Relaxed surfaces of V9Hg2B16 (R-3m)

Miller indices refer to the conventional cell with roughly a = 3.0 Å, c = 93.2 Å. A slab's termination, or an adsorbate's site, needn't be the most stable one. Unless it was free, the lattice is the bulk crystal's, which may come from another functional.

A (0001) slab (16 B, 2 Hg and 9 V atoms), relaxed in r2SCAN:
27
Lattice="2.9968 0 0 -1.4984 2.5953 0 0 0 42.9455" pbc="T T F"
Hg 0 0 7.269
V 0 1.73 9.569
B 0 0 10.906
B 1.498 0.865 10.907
V 0 1.73 12.454
B 0 0 13.941
B 1.498 0.865 13.944
V 0 1.73 15.464
B 0 0 16.96
B 1.498 0.865 16.959
V 0 1.73 18.467
B 0 0 19.969
B 1.498 0.865 19.969
V 0 1.73 21.473
B 0 0 22.977
B 1.498 0.865 22.977
V 0 1.73 24.478
B 0 0 25.986
B 1.498 0.865 25.986
V 0 1.73 27.482
B 0 0 29.001
B 1.498 0.865 29.005
V 0 1.73 30.491
B 0 0 32.039
B 1.498 0.865 32.04
V 0 1.73 33.377
Hg 1.498 0.865 35.676

A (1 0 -1 13) slab (80 B, 10 Hg and 45 V atoms), relaxed in r2SCAN with the first 49 atoms held:
135
Lattice="2.9968 0 0 -1.4984 33.0343 0 0 0 26.5503" pbc="T T F"
B 1.498 25.73 11.136
V 1.498 30.56 11.228
B 0 2.367 11.315
Hg 0 12.327 11.389
V 1.498 14.773 11.423
B 0 32.27 11.529
V 1.498 4.067 11.619
B 1.498 19.475 11.561
B 0 16.328 11.78
B 0 5.81 11.908
V 0 21.2 11.856
B 0 26.025 11.95
B 1.498 22.901 12.16
V 1.498 27.733 12.251
B 1.498 32.565 12.342
V 1.498 1.232 12.646
B 1.498 16.622 12.594
B 0 29.442 12.553
B 1.498 6.104 12.722
B 0 2.957 12.941
V 0 18.365 12.883
B 0 23.197 12.974
V 0 7.659 13.079
Hg 1.498 10.105 13.113
B 1.498 20.065 13.187
V 1.498 24.906 13.274
B 1.498 29.736 13.366
B 0 26.614 13.576
V 0 31.443 13.668
B 1.498 3.251 13.755
Hg 1.498 13.21 13.829
V 0 15.656 13.863
B 0 0.119 13.969
B 0 20.358 14.001
V 0 4.95 14.06
B 1.498 17.212 14.22
B 1.498 6.694 14.348
V 1.498 22.083 14.297
B 1.498 26.908 14.39
B 0 23.785 14.601
V 0 28.617 14.691
B 1.498 0.414 14.782
B 0 17.505 15.034
B 1.498 30.325 14.993
V 0 2.116 15.086
B 0 6.987 15.162
V 1.498 19.249 15.323
B 1.498 3.841 15.381
B 1.498 24.08 15.414
B 1.498 21.295 7.49
V 1.498 26.138 7.586
B 1.498 30.923 7.554
B 0 27.674 7.694
Hg 1.498 8.053 7.815
B 1.498 15.075 7.753
B 1.498 4.26 7.926
V 0 32.47 7.918
B 0 21.54 7.958
B 0 1.104 8.081
V 0 5.677 8.169
V 0 16.647 8.152
B 1.498 18.304 8.338
B 1.498 28.134 8.31
V 1.498 23.144 8.56
B 0 24.861 8.602
B 1.498 1.57 8.665
Hg 1.498 11.575 8.663
V 0 14.013 8.783
V 0 29.759 8.793
B 0 18.678 9.007
V 0 3.148 9.196
B 1.498 31.415 9.158
B 1.498 15.511 9.383
V 1.498 20.313 9.448
B 1.498 4.867 9.513
B 1.498 25.154 9.482
B 0 22.033 9.708
V 0 26.868 9.841
B 0 31.721 9.947
B 1.498 28.582 10.071
B 0 15.758 10.17
V 0 0.363 10.259
B 0 5.207 10.296
Hg 0 9.193 10.425
B 1.498 2.054 10.471
V 1.498 17.489 10.483
B 1.498 22.322 10.536
V 1.498 6.756 10.617
B 0 19.183 10.737
V 0 24.042 10.859
B 0 28.861 10.911
V 1.498 8.558 15.571
B 0 20.96 15.626
Hg 0 11.027 15.687
V 0 25.781 15.691
B 0 30.631 15.824
B 1.498 27.5 16.016
V 1.498 32.319 16.05
B 0 4.11 16.233
V 1.498 16.54 16.312
B 1.498 0.97 16.365
V 1.498 5.812 16.464
Hg 0 14.102 16.495
B 1.498 21.25 16.457
B 0 18.087 16.639
V 0 22.956 16.701
B 0 7.53 16.79
B 0 27.791 16.846
B 1.498 24.669 17.065
V 1.498 29.53 17.113
B 0 1.277 17.15
B 1.498 18.415 17.422
V 1.498 2.943 17.524
B 1.498 7.772 17.583
B 0 31.161 17.567
V 0 20.11 17.716
B 0 24.965 17.945
B 0 4.556 18.015
V 1.498 26.681 17.989
V 0 9.263 18.205
B 1.498 21.698 18.232
B 1.498 31.571 18.227
V 1.498 0.22 18.393
Hg 1.498 11.708 18.424
B 1.498 4.985 18.611
B 0 28.291 18.596
B 0 1.762 18.758
V 0 6.625 18.802
V 0 17.605 18.769
B 0 22.158 18.847
B 1.498 19.026 19.002
V 1.498 23.691 18.959
Hg 1.498 15.215 19.097
B 1.498 28.525 19.068
B 1.498 8.19 19.22

A (0 1 -1 14) slab (80 B, 10 Hg and 45 V atoms), relaxed in r2SCAN with the first 49 atoms held:
135
Lattice="2.9968 0 0 0 33.3387 0 0 0 26.4838" pbc="T T F"
V 1.498 23.026 11.059
B 1.498 27.852 11.084
V 0 16.591 11.335
B 0 21.296 11.313
B 0 7.327 11.437
B 1.498 0.747 11.657
V 1.498 5.579 11.684
B 0 3.873 11.948
Hg 1.498 11.023 11.95
B 0 27.538 11.89
V 0 32.368 11.916
Hg 0 13.83 12.116
B 1.498 20.98 12.118
V 1.498 25.824 12.15
B 1.498 30.654 12.176
V 0 19.275 12.382
B 0 24.106 12.409
B 1.498 17.526 12.628
V 1.498 8.263 12.731
B 1.498 3.558 12.753
V 0 1.827 13.007
B 0 6.7 13.05
B 0 30.34 12.982
B 1.498 23.793 13.215
V 1.498 28.625 13.242
B 1.498 0.118 13.269
B 0 17.211 13.434
V 0 22.083 13.477
B 0 26.91 13.502
B 1.498 20.353 13.731
V 1.498 15.648 13.753
B 1.498 6.385 13.855
V 0 4.636 14.102
B 0 33.143 14.075
B 1.498 26.595 14.308
V 1.498 31.426 14.334
B 1.498 2.93 14.365
Hg 0 10.08 14.368
Hg 1.498 12.887 14.534
B 0 20.038 14.536
V 0 24.881 14.568
B 0 29.711 14.594
V 1.498 18.332 14.8
B 1.498 23.163 14.826
B 0 16.583 15.046
V 0 7.32 15.148
B 0 2.615 15.171
V 1.498 0.884 15.425
B 1.498 29.397 15.4
Hg 0 16.309 6.947
B 1.498 22.79 7.383
V 1.498 27.542 7.527
B 1.498 32.382 7.539
B 0 26.003 7.594
V 0 21.25 7.698
B 1.498 19.556 7.801
B 1.498 5.3 8.008
B 0 32.135 8.004
B 0 8.507 8.194
B 1.498 25.528 8.198
V 0 3.756 8.33
V 1.498 10.069 8.412
B 0 19.101 8.374
B 1.498 2.068 8.458
B 0 28.794 8.573
V 1.498 30.511 8.572
V 0 23.906 8.655
B 1.498 7.997 8.775
Hg 0 12.359 8.935
V 1.498 17.636 8.901
B 1.498 22.238 8.971
B 0 1.644 9.106
V 0 6.439 9.304
B 1.498 28.477 9.446
V 1.498 0 9.517
B 1.498 4.784 9.606
Hg 1.498 14.854 9.563
B 0 31.595 9.743
B 0 21.909 9.752
V 0 26.755 9.763
V 1.498 20.23 10.011
B 1.498 25.039 9.955
V 0 9.256 10.23
B 0 18.506 10.176
B 0 4.457 10.38
V 1.498 2.761 10.649
B 1.498 7.608 10.604
B 1.498 31.284 10.565
B 0 1.073 10.834
B 0 24.735 10.786
V 0 29.554 10.847
B 1.498 18.172 11.008
B 1.498 5.739 15.475
V 0 27.696 15.637
B 0 22.838 15.65
B 0 32.515 15.698
V 1.498 21.149 15.835
B 1.498 16.303 15.88
B 1.498 25.966 15.919
B 0 19.454 16.104
B 0 5.405 16.307
V 0 14.655 16.254
V 1.498 3.681 16.472
B 1.498 32.21 16.529
B 0 2.002 16.732
B 0 25.654 16.741
V 0 30.494 16.721
Hg 1.498 9.057 16.921
B 1.498 19.127 16.878
V 1.498 23.911 16.966
B 1.498 28.772 17.038
V 0 17.471 17.18
B 0 22.266 17.378
B 1.498 1.672 17.513
Hg 0 11.552 17.549
V 1.498 6.275 17.583
B 1.498 15.914 17.709
V 0 0.004 17.828
V 1.498 26.738 17.912
B 0 28.455 17.911
B 1.498 21.842 18.026
B 0 4.81 18.109
V 1.498 13.842 18.072
V 0 20.155 18.153
B 0 15.403 18.29
B 1.498 31.721 18.286
B 1.498 18.611 18.476
B 0 25.114 18.479
B 1.498 4.354 18.682
V 0 2.661 18.786
B 1.498 24.868 18.944
B 0 31.247 18.89
V 1.498 29.707 18.957
B 1.498 1.121 19.101
Hg 0 7.602 19.537

A (1 0 -1 13) slab (80 B, 10 Hg and 45 V atoms), relaxed in r2SCAN with the first 51 atoms held:
135
Lattice="2.9968 0 0 -1.4984 33.0343 0 0 0 26.5508" pbc="T T F"
B 1.498 28.558 11.137
V 0 0.349 11.23
B 0 15.738 11.178
B 0 5.22 11.306
B 1.498 2.074 11.525
V 1.498 17.482 11.467
B 1.498 22.313 11.558
V 1.498 6.776 11.663
Hg 0 9.222 11.697
B 0 19.181 11.771
V 0 24.023 11.859
B 0 28.852 11.95
B 1.498 25.73 12.16
B 0 2.367 12.339
V 1.498 30.56 12.252
Hg 0 12.327 12.413
V 1.498 14.773 12.448
V 1.498 4.067 12.644
B 1.498 19.475 12.585
B 0 32.27 12.553
B 0 16.328 12.804
B 0 5.81 12.933
V 0 21.2 12.881
B 0 26.025 12.974
B 1.498 22.901 13.185
V 1.498 27.733 13.275
B 1.498 32.565 13.366
B 1.498 16.622 13.618
B 0 29.442 13.577
V 1.498 1.232 13.67
B 1.498 6.104 13.746
V 0 18.365 13.907
B 0 2.957 13.965
B 0 23.197 13.998
V 0 7.659 14.103
Hg 1.498 10.105 14.138
B 1.498 20.065 14.212
V 1.498 24.906 14.299
B 1.498 29.736 14.39
B 0 26.614 14.601
V 0 31.443 14.692
B 1.498 3.251 14.779
Hg 1.498 13.21 14.853
V 0 15.656 14.888
B 0 0.119 14.993
B 0 20.358 15.026
V 0 4.95 15.084
B 1.498 17.212 15.245
V 1.498 22.083 15.321
B 1.498 6.694 15.373
B 1.498 26.908 15.414
Hg 0 10.766 7.179
B 1.498 24.118 7.483
B 0 0.699 7.558
V 1.498 28.962 7.589
B 0 30.499 7.693
V 1.498 13.093 7.809
B 1.498 17.843 7.799
V 1.498 2.233 7.916
B 0 14.616 7.895
B 0 24.352 7.955
B 0 3.918 8.084
V 0 19.388 8.159
B 1.498 21.067 8.329
B 1.498 30.962 8.307
B 1.498 4.395 8.62
B 1.498 15.061 8.553
V 1.498 25.963 8.56
B 0 27.681 8.603
V 0 32.579 8.8
Hg 1.498 8.228 8.857
V 0 16.681 9.044
B 0 21.478 8.986
B 0 1.202 9.162
V 0 5.843 9.209
B 1.498 18.323 9.407
V 1.498 23.114 9.436
B 1.498 27.975 9.483
B 0 24.85 9.704
V 0 29.69 9.842
B 1.498 1.512 9.948
V 0 13.849 9.933
Hg 1.498 11.274 9.954
B 1.498 31.405 10.074
B 0 18.625 10.191
V 0 3.186 10.26
B 1.498 15.452 10.328
B 1.498 4.912 10.461
V 1.498 20.322 10.498
B 1.498 25.142 10.534
B 0 22.006 10.727
V 0 26.864 10.858
B 0 31.686 10.912
B 0 23.78 15.639
V 0 28.602 15.692
B 1.498 0.426 15.824
B 1.498 30.324 16.017
V 0 2.11 16.053
B 0 17.519 16.09
B 0 6.98 16.223
V 1.498 19.246 16.291
B 1.498 3.807 16.36
B 1.498 24.062 16.477
V 1.498 8.583 16.617
Hg 0 11.158 16.597
B 0 20.92 16.603
V 0 25.776 16.709
B 0 30.616 16.846
B 0 4.109 17.144
B 1.498 27.491 17.067
V 1.498 32.352 17.115
V 1.498 16.589 17.342
B 1.498 21.23 17.389
V 1.498 5.751 17.507
B 1.498 0.954 17.565
Hg 0 14.204 17.694
V 0 22.887 17.751
B 0 18.037 17.931
B 0 27.785 17.948
B 0 7.371 17.998
V 1.498 29.503 17.99
B 0 1.365 18.221
B 1.498 24.505 18.244
V 1.498 3.044 18.392
B 1.498 18.514 18.467
V 0 20.199 18.635
B 0 31.114 18.596
B 1.498 7.816 18.656
V 0 9.339 18.742
B 0 4.589 18.751
B 0 24.968 18.858
B 1.498 21.733 18.993
V 1.498 26.504 18.962
B 1.498 31.348 19.068
Hg 1.498 11.666 19.372

A (1 0 -1 10) slab (80 B, 10 Hg and 45 V atoms), relaxed in r2SCAN with the first 51 atoms held:
135
Lattice="2.9968 0 0 0 32.2433 0 0 0 27.1867" pbc="T T F"
B 1.498 23.83 11.447
B 0 0.984 11.523
B 1.498 4.115 11.549
B 0 26.969 11.47
B 1.498 10.409 11.592
Hg 1.498 16.946 11.568
V 0 19.383 11.787
V 1.498 28.651 11.9
V 0 5.789 11.981
B 1.498 20.907 12.261
B 0 24.061 12.28
B 0 30.33 12.33
B 1.498 1.216 12.357
B 1.498 7.486 12.406
B 0 10.64 12.426
V 1.498 25.758 12.705
V 0 2.896 12.787
V 1.498 12.164 12.9
Hg 0 14.601 13.119
B 0 21.138 13.094
B 0 27.432 13.137
B 1.498 4.578 13.216
B 0 7.717 13.24
B 1.498 30.563 13.163
V 1.498 22.854 13.514
V 0 0 13.593
V 1.498 9.389 13.672
B 0 24.526 13.947
B 1.498 1.681 14.023
B 0 4.811 14.049
B 1.498 27.665 13.97
B 0 11.105 14.092
Hg 0 17.642 14.068
V 1.498 20.079 14.287
V 0 29.347 14.4
V 1.498 6.485 14.481
B 0 21.603 14.761
B 1.498 24.757 14.78
B 1.498 31.027 14.83
B 0 1.913 14.857
B 0 8.182 14.906
B 1.498 11.336 14.926
V 0 26.455 15.206
V 1.498 3.592 15.287
V 0 12.86 15.4
Hg 1.498 15.297 15.619
B 1.498 21.834 15.594
B 1.498 28.128 15.637
B 0 5.275 15.716
B 1.498 8.413 15.74
B 0 31.259 15.664
B 0 22.786 7.392
B 0 9.088 7.502
B 0 29.075 7.544
Hg 0 12.858 7.622
V 1.498 10.475 7.832
V 1.498 24.306 7.858
V 0 1.643 8.015
B 1.498 29.274 8.031
B 0 19.922 8.103
B 1.498 3.163 8.236
B 0 25.973 8.153
B 0 6.333 8.352
V 1.498 21.551 8.557
V 1.498 7.902 8.749
Hg 0 16.4 8.814
B 1.498 26.327 8.843
V 0 30.834 8.759
B 1.498 0.295 8.931
B 0 3.573 8.891
V 1.498 18.829 9.043
B 0 23.153 9.024
B 0 9.591 9.129
V 0 27.924 9.415
V 1.498 5.158 9.485
B 0 0.526 9.831
B 0 20.275 9.76
B 1.498 23.392 9.829
B 1.498 29.638 9.814
B 1.498 9.892 9.934
B 0 6.786 9.967
V 1.498 2.209 10.322
Hg 1.498 13.861 10.337
V 0 25.062 10.261
V 0 11.413 10.357
B 1.498 20.44 10.59
B 1.498 26.726 10.619
B 0 3.894 10.686
B 0 29.866 10.664
B 1.498 7.015 10.788
V 0 22.155 11.042
V 1.498 31.556 11.118
V 0 8.683 11.201
V 0 23.56 15.986
V 1.498 0.687 16.068
V 0 10.088 16.145
B 1.498 25.228 16.399
B 0 2.378 16.523
B 0 28.35 16.501
B 1.498 5.517 16.568
B 1.498 11.804 16.596
Hg 1.498 18.383 16.849
V 0 20.83 16.83
V 0 7.181 16.926
V 1.498 30.035 16.865
B 0 25.457 17.219
B 1.498 22.351 17.253
B 1.498 2.606 17.373
B 1.498 8.851 17.357
B 0 11.968 17.427
B 0 31.717 17.355
V 1.498 27.086 17.702
V 0 4.319 17.772
V 1.498 13.414 18.144
B 0 22.652 18.058
B 0 9.09 18.162
B 1.498 5.916 18.344
B 0 28.671 18.295
B 1.498 31.948 18.256
V 0 1.41 18.428
Hg 0 15.843 18.373
V 1.498 24.341 18.438
V 1.498 10.692 18.63
B 0 25.911 18.834
B 0 6.271 19.033
B 1.498 29.08 18.95
B 0 12.321 19.083
B 1.498 2.97 19.156
V 0 30.6 19.172
V 1.498 7.937 19.329
V 1.498 21.768 19.355
B 0 3.168 19.643
Hg 0 19.385 19.565
B 0 23.156 19.685
B 0 9.457 19.795

A (0 1 -1 11) slab (80 B, 10 Hg and 45 V atoms), relaxed in r2SCAN with the first 50 atoms held:
135
Lattice="2.9968 0 0 1.4984 32.486 0 0 0 26.9132" pbc="T T F"
B 2.997 17.432 11.197
B 2.997 23.7 11.308
B 1.498 26.828 11.362
B 2.997 0.61 11.472
B 1.498 3.766 11.534
V 2.997 12.742 11.57
V 1.498 22.009 11.695
V 2.997 31.39 11.854
B 1.498 17.177 12.024
B 2.997 20.316 12.081
B 2.997 26.575 12.189
B 1.498 29.704 12.243
B 2.997 3.511 12.361
V 2.997 15.496 12.414
Hg 1.498 7.235 12.597
Hg 2.997 10.047 12.554
V 1.498 24.884 12.576
V 1.498 1.786 12.737
B 1.498 13.77 12.79
B 1.498 20.063 12.908
B 2.997 23.193 12.962
B 2.997 0.104 13.127
B 2.997 29.452 13.07
V 2.997 18.378 13.297
V 1.498 27.758 13.456
V 1.498 4.54 13.581
B 2.997 13.516 13.617
B 1.498 16.672 13.679
B 1.498 22.939 13.789
B 2.997 26.068 13.843
B 2.997 3.006 14.016
B 2.997 32.336 13.954
V 1.498 11.981 14.051
V 2.997 21.249 14.176
V 1.498 30.629 14.336
B 2.997 16.417 14.506
B 1.498 19.556 14.562
B 1.498 25.815 14.67
B 2.997 28.944 14.724
B 1.498 2.751 14.843
V 1.498 14.736 14.895
Hg 1.498 9.286 15.035
Hg 2.997 6.475 15.079
V 2.997 24.124 15.057
V 2.997 1.025 15.219
B 2.997 13.01 15.271
B 2.997 19.303 15.39
B 1.498 22.433 15.444
B 1.498 28.692 15.552
B 2.997 31.83 15.608
Hg 1.498 8.63 6.967
B 2.997 4.821 7.44
Hg 2.997 11.741 7.373
B 1.498 31.077 7.498
V 2.997 16.945 7.669
V 1.498 26.249 7.84
V 1.498 3.267 7.916
B 1.498 15.39 7.862
B 1.498 21.476 8.036
B 2.997 24.717 8.026
B 2.997 30.856 7.976
B 2.997 1.624 8.192
V 1.498 5.916 8.44
B 2.997 14.982 8.49
V 2.997 19.996 8.462
B 1.498 18.224 8.634
B 1.498 24.293 8.664
V 1.498 29.283 8.659
B 2.997 27.573 8.788
B 1.498 1.28 8.879
B 2.997 4.454 9.091
V 1.498 13.509 9.085
V 2.997 22.716 9.246
V 1.498 32.155 9.407
B 2.997 17.971 9.529
B 1.498 21.067 9.665
B 1.498 27.324 9.682
Hg 2.997 8.012 9.788
B 2.997 30.451 9.75
B 1.498 4.248 9.893
Hg 1.498 10.764 10.007
V 1.498 16.279 9.959
V 2.997 25.631 10.131
V 2.997 2.539 10.296
B 2.997 14.541 10.275
B 2.997 20.8 10.467
B 1.498 23.935 10.452
B 1.498 0.864 10.634
B 1.498 30.204 10.592
V 1.498 19.127 10.829
V 2.997 28.503 11
V 2.997 5.319 11.077
B 1.498 14.286 11.123
V 1.498 17.62 15.762
V 2.997 27.006 15.913
V 2.997 3.774 16.105
B 1.498 12.771 16.1
B 2.997 15.934 16.181
B 2.997 22.175 16.287
B 1.498 25.308 16.323
B 1.498 31.56 16.449
B 1.498 2.229 16.468
V 2.997 11.165 16.592
V 1.498 20.502 16.597
V 2.997 29.876 16.78
B 1.498 15.683 17.031
B 2.997 18.83 16.995
B 2.997 25.058 17.166
B 1.498 28.184 17.229
B 2.997 1.931 17.277
V 2.997 13.998 17.327
V 1.498 23.339 17.512
V 1.498 0.264 17.644
Hg 1.498 5.556 17.784
B 1.498 18.588 17.788
B 1.498 12.434 17.88
B 2.997 21.736 18.052
B 2.997 27.933 18.124
Hg 2.997 8.099 18.199
V 2.997 16.954 18.256
V 1.498 26.223 18.253
B 1.498 31.207 18.25
V 1.498 2.808 18.545
V 1.498 10.433 18.471
B 2.997 12.022 18.574
B 1.498 21.369 18.733
B 1.498 15.241 18.803
B 2.997 1.427 18.894
B 2.997 24.649 18.942
B 2.997 30.782 18.886
V 2.997 19.699 18.978
V 1.498 29.252 19.074
B 2.997 15.015 19.277
B 1.498 18.174 19.41
B 1.498 24.434 19.422

A (0 1 -1 11) slab (80 B, 10 Hg and 45 V atoms), relaxed in r2SCAN with the first 50 atoms held:
135
Lattice="2.9968 0 0 1.4984 32.486 0 0 0 26.8487" pbc="T T F"
B 1.498 25.98 11.19
B 2.997 29.109 11.243
B 1.498 2.891 11.354
B 2.997 6.047 11.416
V 1.498 15.022 11.452
V 2.997 24.29 11.577
V 2.997 1.184 11.736
B 2.997 19.458 11.906
B 1.498 22.596 11.962
B 1.498 28.856 12.071
B 2.997 31.985 12.124
B 1.498 5.792 12.243
V 1.498 17.777 12.295
Hg 1.498 12.327 12.436
Hg 2.997 9.516 12.479
V 2.997 27.165 12.457
V 2.997 4.066 12.619
B 2.997 16.051 12.672
B 2.997 22.344 12.79
B 1.498 25.473 12.844
B 1.498 2.385 13.009
B 1.498 31.733 12.952
V 1.498 20.659 13.178
V 2.997 30.039 13.338
V 2.997 6.821 13.463
B 1.498 15.796 13.498
B 2.997 18.952 13.56
B 2.997 25.22 13.671
B 1.498 28.349 13.725
B 2.997 2.131 13.835
B 1.498 5.286 13.898
V 2.997 14.262 13.933
V 1.498 23.53 14.058
V 1.498 0.424 14.217
B 1.498 18.698 14.387
B 2.997 21.836 14.444
B 2.997 28.095 14.552
B 1.498 31.225 14.606
B 2.997 5.032 14.724
V 2.997 17.016 14.777
Hg 2.997 11.567 14.917
V 1.498 26.404 14.939
Hg 1.498 8.755 14.96
V 1.498 3.306 15.1
B 1.498 15.291 15.153
B 1.498 21.584 15.271
B 2.997 24.713 15.325
B 2.997 30.972 15.433
B 2.997 1.625 15.49
V 2.997 19.899 15.66
Hg 2.997 10.896 6.853
B 1.498 7.084 7.317
Hg 1.498 14.019 7.26
V 1.498 19.227 7.55
B 2.997 17.673 7.745
V 2.997 28.565 7.723
V 2.997 5.53 7.799
B 2.997 23.763 7.916
B 1.498 27.034 7.904
B 2.997 0.652 8.074
B 1.498 3.897 8.072
V 2.997 8.182 8.315
V 1.498 22.283 8.343
B 1.498 17.265 8.372
B 2.997 20.509 8.515
B 2.997 26.601 8.539
V 2.997 31.655 8.503
B 2.997 3.494 8.688
B 1.498 29.877 8.661
B 1.498 6.721 8.97
V 2.997 15.79 8.966
V 1.498 25.009 9.123
V 1.498 1.912 9.264
B 1.498 20.255 9.41
B 2.997 23.357 9.545
B 2.997 29.626 9.566
B 2.997 0.25 9.705
Hg 1.498 10.282 9.672
B 2.997 6.512 9.772
V 2.997 18.562 9.841
Hg 2.997 13.041 9.888
V 1.498 27.94 10.008
V 1.498 4.81 10.178
B 1.498 16.822 10.157
B 1.498 23.086 10.347
B 2.997 26.225 10.33
B 2.997 3.125 10.492
B 2.997 32.468 10.506
V 2.997 21.412 10.711
V 1.498 30.787 10.866
V 1.498 7.595 10.954
B 2.997 16.567 11.004
B 1.498 19.717 11.078
V 1.498 29.277 15.805
V 1.498 6.039 16.002
B 2.997 15.052 15.982
B 1.498 18.213 16.065
B 1.498 24.458 16.167
B 2.997 27.597 16.234
B 1.498 1.346 16.342
B 2.997 4.491 16.357
V 1.498 13.445 16.471
V 2.997 22.788 16.479
V 1.498 32.158 16.639
B 2.997 17.963 16.916
B 1.498 21.113 16.88
B 2.997 30.495 17.038
B 1.498 27.34 17.089
B 1.498 4.182 17.167
V 1.498 16.278 17.21
V 2.997 25.627 17.382
V 2.997 2.492 17.555
Hg 2.997 7.828 17.662
B 2.997 20.872 17.676
B 2.997 14.712 17.762
B 1.498 30.25 17.833
B 1.498 24.018 17.93
Hg 1.498 10.373 18.086
V 1.498 19.238 18.141
B 1.498 0.958 18.177
V 2.997 12.709 18.348
V 2.997 28.607 18.31
V 2.997 5.063 18.431
B 1.498 14.298 18.454
B 2.997 23.649 18.614
B 2.997 17.521 18.688
B 2.997 0.529 18.782
B 1.498 3.684 18.788
V 1.498 21.985 18.864
B 1.498 26.891 18.86
V 2.997 31.356 19.019
B 1.498 17.296 19.16
B 2.997 20.456 19.297
B 2.997 26.667 19.328
B 1.498 29.831 19.453

A (01-18) slab (80 B, 10 Hg and 45 V atoms), relaxed in r2SCAN with the first 48 atoms held:
135
Lattice="2.9968 0 0 0 31.8227 0 0 0 27.416" pbc="T T F"
B 0 23.279 11.692
B 1.498 3.775 11.778
V 0 15.688 11.773
V 1.498 27.872 11.829
V 0 8.233 11.885
B 1.498 20.146 11.88
B 0 0.642 11.966
B 0 26.216 12.346
B 1.498 6.737 12.438
V 0 18.5 12.4
B 1.498 23.092 12.537
V 1.498 30.806 12.483
B 0 3.586 12.622
B 1.498 16.809 12.909
Hg 0 13.078 12.964
B 0 29.151 13
V 1.498 1.914 13.136
V 0 21.442 13.055
Hg 1.498 10.278 13.227
B 1.498 26.028 13.191
B 0 6.548 13.282
B 1.498 19.771 13.569
B 0 0.265 13.654
V 0 24.373 13.708
V 1.498 4.857 13.791
B 0 16.62 13.753
B 1.498 28.963 13.845
B 1.498 22.715 14.225
B 0 3.211 14.311
V 1.498 15.124 14.306
V 1.498 7.668 14.418
B 0 19.581 14.413
V 0 27.307 14.362
B 1.498 0.077 14.499
V 1.498 17.936 14.933
B 1.498 25.652 14.879
B 0 6.173 14.971
V 0 30.242 15.016
B 0 22.528 15.07
B 1.498 3.022 15.155
B 0 16.245 15.442
Hg 1.498 12.514 15.497
B 1.498 28.587 15.533
V 1.498 20.878 15.588
V 0 1.35 15.669
B 0 25.463 15.724
B 1.498 5.983 15.815
Hg 0 9.714 15.76
Hg 1.498 11.175 7.448
B 0 27.211 7.511
V 1.498 0.029 7.644
Hg 0 14.33 7.642
B 0 4.6 7.656
B 1.498 17.951 8.038
B 1.498 27.032 8.005
B 0 30.328 7.952
V 1.498 3.157 8.19
B 0 7.53 8.241
V 0 22.442 8.216
B 0 1.401 8.484
B 1.498 20.923 8.531
B 0 17.737 8.556
B 1.498 30.015 8.679
V 1.498 5.933 8.767
V 0 25.516 8.809
B 1.498 23.829 9.066
V 1.498 8.653 9.151
V 1.498 16.246 9.204
B 0 4.338 9.309
B 0 20.63 9.274
V 0 28.44 9.328
B 1.498 1.227 9.407
B 1.498 26.772 9.804
B 0 7.238 9.912
V 1.498 19.067 9.917
B 0 23.654 9.981
V 0 31.392 9.978
B 1.498 4.136 10.129
B 0 17.366 10.341
Hg 0 10.843 10.35
Hg 1.498 13.607 10.384
B 1.498 29.721 10.449
V 0 2.473 10.615
V 1.498 21.998 10.556
B 1.498 7.117 10.746
B 0 26.588 10.663
B 0 20.336 11.035
B 1.498 0.832 11.118
B 1.498 17.18 11.195
V 1.498 24.929 11.201
V 0 5.429 11.283
B 0 29.526 11.297
B 0 19.225 16.111
V 1.498 23.82 16.214
B 1.498 31.531 16.21
V 0 4.283 16.291
B 1.498 16.073 16.273
B 0 28.4 16.38
B 1.498 2.633 16.801
B 0 22.162 16.752
V 1.498 26.749 16.859
V 0 7.056 17.027
V 0 14.507 16.966
B 1.498 19.036 16.958
B 0 31.336 17.08
V 0 17.383 17.414
B 0 25.093 17.435
B 1.498 5.539 17.486
V 1.498 29.68 17.491
B 0 2.461 17.624
B 1.498 21.982 17.612
B 1.498 15.794 17.995
V 0 20.323 18.083
B 0 28.115 18.146
V 1.498 0.855 18.213
B 0 5.277 18.317
B 1.498 24.919 18.351
Hg 1.498 8.951 18.553
V 0 23.234 18.608
B 1.498 18.752 18.725
V 1.498 3.623 18.784
Hg 0 11.507 18.804
V 1.498 13.837 18.792
B 0 15.543 18.925
B 1.498 27.82 18.883
B 0 31.009 18.886
V 0 26.301 19.202
B 0 2.097 19.259
B 1.498 21.72 19.409
B 1.498 30.817 19.367
V 1.498 6.256 19.515
B 0 18.446 19.461
V 1.498 16.927 19.77
B 0 21.536 19.904
B 0 4.919 19.973
